Relaxed crystal structures

Li2CdSnS4 (Pmn21), relaxed in PBE:
{"group": "Pmn2_1", "cell": {"a": 8.062, "b": 7.036, "c": 6.589}, "sites": [["Li", "4b", 0.2483, 0.1696, 0], ["Cd", "2a", 0, 0.3423, 0.5006], ["Sn", "2a", 0, 0.67, 0.9984], ["S", "2a", 0, 0.3416, 0.1098], ["S", "2a", 0, 0.6849, 0.6299], ["S", "4b", 0.2414, 0.8386, 0.1262]]}

LiScS2 (R-3m), relaxed in PBE:
{"group": "R-3m", "cell": {"a": 3.695, "c": 18.266}, "sites": [["Li", "3a", 0, 0, 0], ["Sc", "3b", 0, 0, 0.5], ["S", "6c", 0, 0, 0.2467]]}

Li3VS4 (I-42m), relaxed in PBE:
{"group": "I-42m", "cell": {"a": 5.581, "c": 10.734}, "sites": [["V", "2a", 0, 0, 0], ["Li", "2b", 0, 0, 0.5], ["Li", "4d", 0, 0.5, 0.25], ["S", "8i", 0.2244, 0.2244, 0.1156]]}

LiAuS (Fddd), relaxed in PBE:
{"group": "Fddd", "origin": 2, "cell": {"a": 9.151, "b": 11.325, "c": 9.017}, "sites": [["Au", "16c", 0, 0, 0], ["S", "16g", 0.125, 0.125, 0.8378], ["Li", "16f", 0.125, 0.2747, 0.625]]}

Li2PtS3 (C2/m), relaxed in PBE:
{"group": "C2/m", "cell": {"a": 6.252, "b": 10.811, "c": 6.3, "beta": 108.88}, "sites": [["Pt", "4g", 0, 0.1665, 0], ["Li", "2b", 0, 0.5, 0], ["Li", "2c", 0, 0, 0.5], ["Li", "4h", 0, 0.6722, 0.5], ["S", "4i", 0.2142, 0, 0.2259], ["S", "8j", 0.251, 0.3208, 0.2218]]}

LiNbS2 (P63/mmc), relaxed in PBE:
{"group": "P6_3/mmc", "cell": {"a": 3.374, "c": 12.925}, "sites": [["Li", "2a", 0, 0, 0], ["Nb", "2b", 0, 0, 0.25], ["S", "4f", "1/3", "2/3", 0.1282]]}

Li2Mo3S4 (P1), relaxed in PBE:
{"group": "P1", "cell": {"a": 6.697, "b": 6.688, "c": 6.71, "alpha": 95.22, "beta": 94.78, "gamma": 94.24}, "sites": [["Mo", "1a", 0.411, 0.545, 0.232], ["Mo", "1a", 0.2324, 0.4117, 0.5412], ["Mo", "1a", 0.5454, 0.2334, 0.409], ["Mo", "1a", 0.5864, 0.4543, 0.7636], ["Mo", "1a", 0.7643, 0.5853, 0.453], ["Mo", "1a", 0.4528, 0.7656, 0.5869], ["S", "1a", 0.7082, 0.3721, 0.1292], ["S", "1a", 0.1279, 0.7117, 0.3722], ["S", "1a", 0.3764, 0.1322, 0.7054], ["S", "1a", 0.2872, 0.6268, 0.8683], ["S", "1a", 0.8689, 0.2866, 0.6194], ["S", "1a", 0.6231, 0.8679, 0.2902], ["S", "1a", 0.2125, 0.211, 0.2094], ["S", "1a", 0.7804, 0.7849, 0.7881], ["Li", "1a", 0.4319, 0.9823, 0.0119], ["Li", "1a", 0.0163, 0.4042, 0.968], ["Li", "1a", 0.0328, 0.9728, 0.6202], ["Li", "1a", 0.941, 0.9163, 0.1317]]}

LiInS2 (Pna21), relaxed in PBE:
{"group": "Pna2_1", "cell": {"a": 6.99, "b": 8.153, "c": 6.579}, "sites": [["In", "4a", 0.081, 0.1257, 0], ["Li", "4a", 0.0857, 0.6243, -0.0017], ["S", "4a", 0.0812, 0.1285, 0.3803], ["S", "4a", 0.0829, 0.6224, 0.3728]]}

LiTlS2 (I-42d), relaxed in PBE:
{"group": "I-42d", "cell": {"a": 5.794, "c": 11.645}, "sites": [["Li", "4a", 0, 0, 0], ["Tl", "4b", 0, 0, 0.5], ["S", "8d", 0.2322, 0.25, 0.125]]}
